Relaxed surfaces of CoNi (P-6m2)

Miller indices refer to the conventional cell with roughly a = 2.5 Å, c = 4.0 Å. A slab's termination, or an adsorbate's site, needn't be the most stable one. Unless it was free, the lattice is the bulk crystal's, which may come from another functional.

A (30-32) slab (32 Co and 32 Ni atoms, net moment 83.1 μB), relaxed in r2SCAN with the first 20 atoms held:
64
Lattice="2.4624 0 0 0 25.6539 0 0 0 24.7463" pbc="T T F"
Ni 1.231 9.271 11.032
Co 0 11.409 11.032
Ni 1.231 22.098 11.032
Co 0 24.236 11.032
Ni 0 4.759 11.703
Co 1.231 6.897 11.703
Ni 0 17.586 11.703
Co 1.231 19.724 11.703
Ni 1.231 0.247 12.373
Co 0 2.385 12.373
Ni 1.231 13.074 12.373
Co 0 15.212 12.373
Ni 0 8.562 13.044
Co 1.231 10.7 13.044
Ni 0 21.389 13.044
Co 1.231 23.527 13.044
Ni 1.231 4.05 13.714
Co 0 6.188 13.714
Ni 1.231 16.877 13.714
Co 0 19.015 13.714
Ni 1.231 23.544 7.073
Co 0 25.631 7.094
Ni 0 6.212 7.744
Ni 0 19.039 7.733
Co 1.231 21.164 7.697
Co 1.231 8.299 7.765
Ni 1.231 1.688 8.312
Co 0 3.817 8.368
Ni 1.231 14.525 8.402
Co 0 16.651 8.361
Ni 0 10.002 8.997
Co 1.231 12.129 9.046
Ni 0 22.785 9.027
Co 1.231 24.934 9.02
Ni 1.231 5.451 9.695
Co 0 7.6 9.689
Ni 1.231 18.276 9.684
Co 0 20.418 9.676
Ni 0 0.957 10.345
Co 1.231 3.093 10.341
Co 1.231 15.905 10.343
Ni 0 13.768 10.354
Co 1.231 1.691 14.396
Ni 0 12.36 14.402
Co 1.231 14.49 14.393
Ni 0 25.187 14.391
Ni 1.231 7.858 15.015
Co 0 10.003 15.077
Ni 1.231 20.676 15.065
Co 0 22.828 15.071
Ni 0 3.343 15.73
Co 1.231 5.44 15.742
Ni 0 16.176 15.685
Co 1.231 18.317 15.749
Co 0 0.964 16.312
Ni 1.231 11.666 16.41
Co 0 13.763 16.425
Ni 1.231 24.488 16.393
Ni 0 7.19 16.939
Co 1.231 9.316 17.013
Co 1.231 22.124 16.992
Ni 0 19.99 17.059
Ni 1.231 15.519 17.609
Co 0 17.646 17.688

A (30-32) slab (16 Co and 16 Ni atoms, net moment 41.6 μB), relaxed in r2SCAN with the first 12 atoms held:
32
Lattice="2.4624 0 0 0 12.8269 0 0 0 24.0759" pbc="T T F"
Ni 0 0.956 10.362
Co 1.231 3.094 10.362
Ni 1.231 9.271 11.032
Co 0 11.409 11.032
Ni 0 4.759 11.703
Co 1.231 6.897 11.703
Ni 1.231 0.247 12.373
Co 0 2.385 12.373
Ni 0 8.562 13.044
Co 1.231 10.7 13.044
Ni 1.231 4.05 13.714
Co 0 6.188 13.714
Ni 1.231 10.725 7.076
Co 0 12.813 7.099
Ni 0 6.214 7.732
Co 1.231 8.339 7.695
Ni 1.231 1.689 8.328
Co 0 3.814 8.377
Ni 0 9.961 9.026
Co 1.231 12.113 9.024
Ni 1.231 5.455 9.683
Co 0 7.593 9.67
Co 1.231 1.691 14.397
Ni 0 12.361 14.393
Ni 1.231 7.863 15.016
Co 0 10.005 15.078
Ni 0 3.347 15.729
Co 1.231 5.443 15.741
Co 0 0.975 16.316
Ni 1.231 11.673 16.393
Ni 0 7.192 16.937
Co 1.231 9.322 17.012

A (30-31) slab (15 Co and 15 Ni atoms, net moment 39.2 μB), relaxed in r2SCAN with the first 12 atoms held:
30
Lattice="2.4624 0 0 1.2312 12.2836 0 0 0 24.1706" pbc="T T F"
Ni 2.462 1.492 10.16
Co 1.231 7.572 10.51
Ni 2.462 5.463 10.86
Co 1.231 11.543 11.21
Ni 2.462 9.434 11.56
Co 2.462 3.231 11.91
Ni 1.231 1.122 12.26
Co 2.462 7.202 12.61
Ni 1.231 5.093 12.96
Co 2.462 11.173 13.31
Ni 1.231 9.064 13.66
Co 1.231 2.86 14.01
Co 1.231 12.28 7.093
Ni 2.462 10.213 7.42
Co 2.462 3.96 7.807
Ni 1.231 1.872 8.034
Co 2.462 7.957 8.441
Ni 1.231 5.854 8.722
Co 2.462 11.906 9.104
Ni 1.231 9.79 9.468
Co 1.231 3.608 9.807
Ni 2.462 0.757 14.343
Co 1.231 6.848 14.729
Ni 2.462 4.725 15.021
Co 1.231 10.782 15.435
Ni 2.462 8.713 15.753
Co 2.462 2.491 16.132
Ni 1.231 0.402 16.365
Co 2.462 6.512 16.761
Ni 1.231 4.404 17.027

A (11-22) slab (10 Co and 10 Ni atoms, net moment 26.2 μB), relaxed in r2SCAN:
20
Lattice="4.265 0 0 0 4.7248 0 0 0 23.477" pbc="T T F"
Ni 3.566 2.382 7.118
Co 4.24 4.722 7.129
Ni 1.442 1.738 8.024
Co 2.117 4.1 8.017
Ni 3.551 1.074 9.121
Co 0.008 3.424 9.112
Co 2.133 2.813 10.142
Ni 1.422 0.447 10.155
Co 4.263 2.156 11.226
Ni 3.56 4.518 11.219
Co 2.13 1.519 12.251
Ni 1.428 3.881 12.258
Co 0 0.861 13.335
Ni 3.554 3.228 13.322
Co 2.14 0.251 14.365
Ni 1.418 2.601 14.356
Ni 3.574 1.936 15.453
Co 4.25 4.299 15.46
Co 2.107 3.677 16.348
Ni 1.434 1.292 16.359

A (20-23) slab (13 Co and 13 Ni atoms, net moment 34 μB), relaxed in r2SCAN with the first 12 atoms held:
26
Lattice="2.4624 0 0 1.2312 10.2941 0 0 0 24.7402" pbc="T T F"
Co 2.462 6.318 10.212
Ni 2.462 8.781 10.351
Co 2.462 0.508 11.047
Ni 2.462 2.972 11.187
Co 1.231 4.993 11.883
Ni 1.231 7.456 12.022
Co 2.462 9.477 12.718
Ni 1.231 1.646 12.857
Co 2.462 3.668 13.554
Ni 2.462 6.131 13.693
Co 1.231 8.152 14.389
Ni 2.462 0.321 14.528
Ni 1.231 1.19 7.128
Co 2.462 3.187 7.744
Ni 2.462 5.641 7.923
Co 1.231 7.651 8.566
Ni 1.231 10.07 8.637
Co 1.231 1.806 9.38
Ni 1.231 4.292 9.519
Co 1.231 2.345 15.232
Ni 1.231 4.815 15.35
Co 2.462 6.885 16.083
Ni 2.462 9.286 16.195
Co 2.462 1.031 16.811
Ni 2.462 3.462 17.018
Co 1.231 5.45 17.589

A (10-12) slab (7 Co and 7 Ni atoms, net moment 18.4 μB), relaxed in r2SCAN with the first 6 atoms held:
14
Lattice="2.4624 0 0 0 5.8695 0 0 0 23.787" pbc="T T F"
Ni 1.231 3.639 9.94
Co 0 5.541 10.917
Ni 0 2.089 11.405
Co 1.231 3.991 12.382
Ni 1.231 0.54 12.87
Co 0 2.441 13.847
Ni 1.231 0.895 7.126
Co 0 2.78 8.015
Ni 0 5.162 8.434
Co 1.231 1.197 9.448
Ni 0 4.863 14.324
Co 1.231 0.931 15.337
Ni 1.231 3.287 15.795
Co 0 5.181 16.633

A (10-16) slab (17 Co and 17 Ni atoms, net moment 44.6 μB), relaxed in r2SCAN with the first 14 atoms held:
34
Lattice="2.4624 0 0 0 13.4155 0 0 0 25.985" pbc="T T F"
Ni 1.231 1.14 10.856
Co 0 6.492 11.283
Ni 0 12.522 11.497
Co 1.231 4.458 11.924
Ni 1.231 10.488 12.138
Co 0 2.424 12.565
Ni 0 8.454 12.779
Co 1.231 0.39 13.206
Ni 1.231 6.42 13.42
Co 0 11.772 13.847
Ni 0 4.386 14.061
Co 1.231 9.738 14.488
Ni 1.231 2.352 14.702
Co 0 7.704 15.129
Ni 1.231 13.293 7.144
Ni 0 11.281 7.687
Ni 1.231 9.268 8.324
Co 0 1.227 8.752
Ni 0 7.244 8.962
Co 1.231 12.597 9.362
Ni 1.231 5.222 9.601
Co 0 10.553 9.999
Ni 0 3.193 10.182
Co 1.231 8.52 10.638
Ni 0 0.326 15.339
Co 1.231 5.671 15.828
Ni 1.231 11.708 15.976
Co 0 3.626 16.373
Ni 0 9.663 16.602
Co 1.231 1.612 17.015
Ni 1.231 7.616 17.25
Co 0 13.014 17.644
Co 1.231 11.006 18.272
Co 0 9.001 18.813
